Relaxed structures from a DFT study of the asymmetric 22.6° grain boundary (13 -11 3)/(7 13 -9) (Σ13) in fcc Cu

They can include metastable forms and reference structures, such as a clean host or a free molecule. Learned potentials proposed many of the starting structures, and made any amorphous part.

A form of the boundary (Cu143), relaxed in r2SCAN:
143
Lattice="6.6894 0 0.0075 -1.4335 8.2622 -0.007 -1.0389 -4.08 30.0384" pbc="T T T"
Cu 5.258 5.166 0.1
Cu 3.823 7.231 0.315
Cu 3.812 1.039 0.517
Cu 2.384 3.121 0.721
Cu 0.971 5.205 0.946
Cu -0.471 7.283 1.128
Cu 6.203 1.085 1.349
Cu 4.76 3.143 1.515
Cu 3.35 5.205 1.771
Cu 1.916 7.279 1.989
Cu 1.906 1.109 2.183
Cu 0.491 3.199 2.375
Cu -0.936 5.287 2.559
Cu 4.293 7.332 2.786
Cu 4.267 1.107 3.005
Cu 2.838 3.166 3.232
Cu 1.467 5.263 3.461
Cu 0.028 7.396 3.618
Cu 0.008 1.215 3.82
Cu 5.247 3.266 3.898
Cu 3.836 5.304 4.237
Cu 2.357 7.349 4.55
Cu 2.315 1.125 4.777
Cu 0.935 3.239 4.954
Cu -0.404 5.479 5.015
Cu 4.804 7.514 5.188
Cu 4.773 1.312 5.398
Cu 3.27 3.273 5.672
Cu 1.906 5.333 6.061
Cu 5.598 3.595 6.199
Cu 0.419 7.346 6.433
Cu 4.311 5.67 6.596
Cu 4.339 -0.491 6.955
Cu 0.026 0.73 7.018
Cu 2.46 1.386 7.244
Cu 4.757 2.056 7.733
Cu 0.629 3.026 7.723
Cu 2.928 3.819 8.001
Cu 0.92 5.431 8.319
Cu 5.319 4.491 8.391
Cu -1.019 6.979 8.593
Cu 3.288 6.123 8.714
Cu 2.809 -0.479 8.923
Cu 5.245 0.249 9.235
Cu 0.93 1.114 9.345
Cu 3.288 1.903 9.66
Cu -0.945 2.662 9.912
Cu 1.409 3.547 10.035
Cu 3.802 4.287 10.334
Cu -0.478 5.149 10.503
Cu 1.868 5.931 10.685
Cu 4.299 6.704 10.883
Cu 1.4 -0.723 11.013
Cu 3.792 0.048 11.267
Cu -0.493 0.839 11.501
Cu 1.866 1.666 11.687
Cu 4.271 2.44 11.936
Cu -0.024 3.267 12.139
Cu 2.352 4.063 12.345
Cu 4.756 4.858 12.562
Cu 0.451 5.679 12.753
Cu 2.846 6.464 12.944
Cu -0.015 -0.997 13.145
Cu 2.363 -0.19 13.333
Cu 4.755 0.599 13.56
Cu 0.452 1.409 13.776
Cu 2.835 2.206 13.982
Cu 5.229 3.007 14.202
Cu 0.927 3.813 14.416
Cu 3.314 4.609 14.62
Cu -0.983 5.413 14.824
Cu 1.409 6.212 15.011
Cu 5.234 -1.251 15.212
Cu 0.936 -0.446 15.417
Cu 3.324 0.349 15.621
Cu -0.978 1.155 15.835
Cu 1.415 1.957 16.055
Cu 3.799 2.753 16.26
Cu -0.505 3.563 16.476
Cu 1.887 4.352 16.704
Cu 4.266 5.159 16.892
Cu 1.405 -2.302 17.093
Cu 3.799 -1.516 17.284
Cu -0.506 -0.695 17.474
Cu 1.899 0.1 17.691
Cu 4.274 0.895 17.898
Cu -0.02 1.722 18.101
Cu 2.385 2.497 18.349
Cu 4.744 3.323 18.536
Cu 0.459 4.114 18.77
Cu 2.85 4.885 19.024
Cu -0.049 -2.541 19.154
Cu 2.382 -1.769 19.352
Cu 4.729 -0.986 19.534
Cu 0.449 -0.125 19.703
Cu 2.842 0.615 20.002
Cu 5.195 1.5 20.125
Cu 0.963 2.26 20.377
Cu 3.32 3.049 20.692
Cu -0.994 3.914 20.802
Cu 1.441 4.641 21.114
Cu 0.962 -1.961 21.323
Cu 5.269 -2.816 21.444
Cu -1.068 -0.328 21.645
Cu 3.33 -1.269 21.718
Cu 1.322 0.343 22.036
Cu 3.622 1.136 22.314
Cu -0.506 2.106 22.304
Cu 1.79 2.776 22.792
Cu 4.225 3.432 23.019
Cu -0.088 4.653 23.082
Cu -0.06 -1.508 23.441
Cu 3.832 -3.184 23.604
Cu -1.347 0.567 23.837
Cu 2.345 -1.171 23.976
Cu 0.98 0.89 24.364
Cu -0.522 2.851 24.639
Cu -0.554 -3.351 24.849
Cu 4.655 -1.317 25.022
Cu 3.316 0.923 25.083
Cu 1.936 3.037 25.26
Cu 1.894 -3.187 25.487
Cu 0.414 -1.142 25.8
Cu -0.996 0.896 26.138
Cu 4.243 2.947 26.217
Cu 4.222 -3.233 26.419
Cu 2.784 -1.1 26.576
Cu 1.413 0.996 26.805
Cu -0.016 3.056 27.032
Cu -0.042 -3.169 27.25
Cu 5.187 -1.124 27.478
Cu 3.76 0.963 27.662
Cu 2.345 3.054 27.854
Cu 2.335 -3.117 28.048
Cu 0.901 -1.042 28.266
Cu -0.51 1.019 28.522
Cu -1.952 3.077 28.688
Cu 4.721 -3.12 28.909
Cu 3.28 -1.042 29.091
Cu 1.867 1.042 29.316
Cu 0.439 3.123 29.52
Cu 0.427 -3.068 29.722
Cu -1.007 -1.003 29.937
